Relaxed structures: CdSe/CdSe0.875Te0.125 on CdSe0.9375Te0.0625(001)

Each layer is strained to the substrate's lattice, and an alloy is one quasirandom cell.

Bulk CdSe, strained in its (001) plane (CdSe), relaxed in r2SCAN+rVV10:
{"group": "I-4m2", "cell": {"a": 4.342, "c": 6.079}, "sites": [["Cd", "2a", 0, 0, 0], ["Se", "2d", 0, 0.5, 0.75]]}

Bulk CdSe0.875Te0.125, strained in its (001) plane (CdSe0.875Te0.125), relaxed in r2SCAN+rVV10:
{"group": "C2", "cell": {"a": 12.282, "b": 12.282, "c": 12.406, "beta": 90.0}, "sites": [["Cd", "2a", 0, 0.0006, 0], ["Cd", "2a", 0, 0.4891, 0], ["Cd", "2b", 0, 0.0009, 0.5], ["Cd", "2b", 0, 0.5002, 0.5], ["Cd", "4c", 0.0002, 0.2494, 0.748], ["Cd", "4c", 0.0054, 0.7551, 0.7426], ["Cd", "4c", 0.2444, 0.9951, 0.7406], ["Cd", "4c", 0.2447, 0.255, 0.0072], ["Cd", "4c", 0.2497, 0.2495, 0.5019], ["Cd", "4c", 0.2497, 0.0004, 0.2504], ["Se", "4c", 0.1229, 0.1257, 0.6226], ["Se", "4c", 0.1229, 0.1245, 0.1274], ["Se", "4c", 0.1244, 0.8772, 0.8731], ["Se", "4c", 0.1244, 0.3729, 0.3778], ["Se", "4c", 0.1255, 0.8771, 0.3771], ["Se", "4c", 0.1259, 0.3728, 0.8719], ["Se", "4c", 0.1271, 0.6244, 0.6225], ["Te", "4c", 0.127, 0.6255, 0.1274]]}

A superlattice of the two layers (48 Cd, 45 Se and 3 Te atoms), relaxed in r2SCAN:
96
Lattice="8.6847 0 0 0 8.6847 0 0 0 36.8457" pbc="T T T"
Cd 4.34 4.347 0.731
Cd 0.003 4.363 0.754
Cd 0.027 8.665 0.807
Cd 4.313 8.682 0.78
Se 2.179 4.348 2.275
Se 6.508 4.347 2.263
Se 2.178 8.679 2.336
Se 6.505 8.679 2.276
Cd 2.174 2.192 3.814
Cd 6.513 2.173 3.787
Cd 2.179 6.493 3.829
Cd 6.509 6.51 3.799
Se 4.351 2.175 5.324
Se 8.679 2.174 5.319
Se 4.352 6.509 5.338
Se 8.678 6.509 5.325
Cd 0.001 0.001 6.839
Cd 4.345 0.004 6.845
Cd 0 4.339 6.845
Cd 4.347 4.337 6.854
Se 2.171 0.002 8.364
Se 6.517 0.002 8.365
Se 2.171 4.341 8.366
Se 6.518 4.341 8.367
Cd 2.171 2.171 9.888
Cd 6.516 2.172 9.884
Cd 2.173 6.514 9.885
Cd 6.514 6.513 9.881
Se 4.346 2.178 11.405
Se 8.683 2.179 11.408
Se 4.347 6.508 11.404
Se 8.683 6.508 11.403
Cd 4.362 0.001 12.913
Cd 8.666 0 12.912
Cd 4.348 4.342 12.937
Cd 8.682 4.345 12.938
Se 2.171 0.002 14.399
Se 6.515 0.001 14.458
Se 2.172 4.343 14.454
Se 6.515 4.342 14.469
Cd 2.17 2.146 15.941
Cd 2.17 6.542 15.937
Cd 6.518 2.17 15.992
Cd 6.516 6.516 15.989
Se 0.023 2.144 17.492
Se 4.323 2.142 17.485
Se 0.021 6.544 17.485
Se 4.321 6.541 17.477
Cd 4.247 4.344 18.95
Cd 0.094 4.346 18.961
Cd 0.005 8.683 19.065
Cd 4.339 8.679 19.052
Se 2.176 4.349 20.593
Te 6.509 4.35 20.575
Se 2.177 8.678 20.592
Se 6.51 8.678 20.583
Cd 2.188 2.169 22.108
Cd 2.175 6.515 22.134
Cd 6.495 2.087 22.195
Cd 6.509 6.599 22.22
Se 0.021 2.159 23.644
Se 4.319 2.158 23.698
Se 0.022 6.526 23.695
Se 4.32 6.526 23.71
Cd 0.005 0.026 25.195
Cd 4.333 0.003 25.243
Cd 4.343 4.339 25.218
Cd 8.683 4.318 25.173
Se 2.15 0.027 26.73
Se 6.531 0.026 26.731
Se 2.152 4.314 26.724
Se 6.532 4.315 26.726
Cd 2.083 6.517 28.191
Cd 6.601 6.51 28.212
Cd 2.167 2.164 28.291
Cd 6.515 2.173 28.307
Se 4.331 2.142 29.826
Se 0.009 2.152 29.829
Se 0.011 6.538 29.832
Te 4.33 6.531 29.834
Cd 0.077 4.344 31.317
Cd 0.002 0.006 31.403
Cd 4.247 4.243 31.418
Cd 4.345 0.086 31.506
Se 2.144 0.02 32.984
Se 6.543 0.022 32.988
Se 2.134 4.323 32.995
Te 6.535 4.323 33
Cd 2.141 2.166 34.542
Cd 2.169 6.519 34.495
Cd 6.536 2.08 34.649
Cd 6.514 6.608 34.599
Se 0.028 2.15 36.139
Se 4.31 2.152 36.084
Se 0.029 6.535 36.08
Se 4.312 6.535 36.071
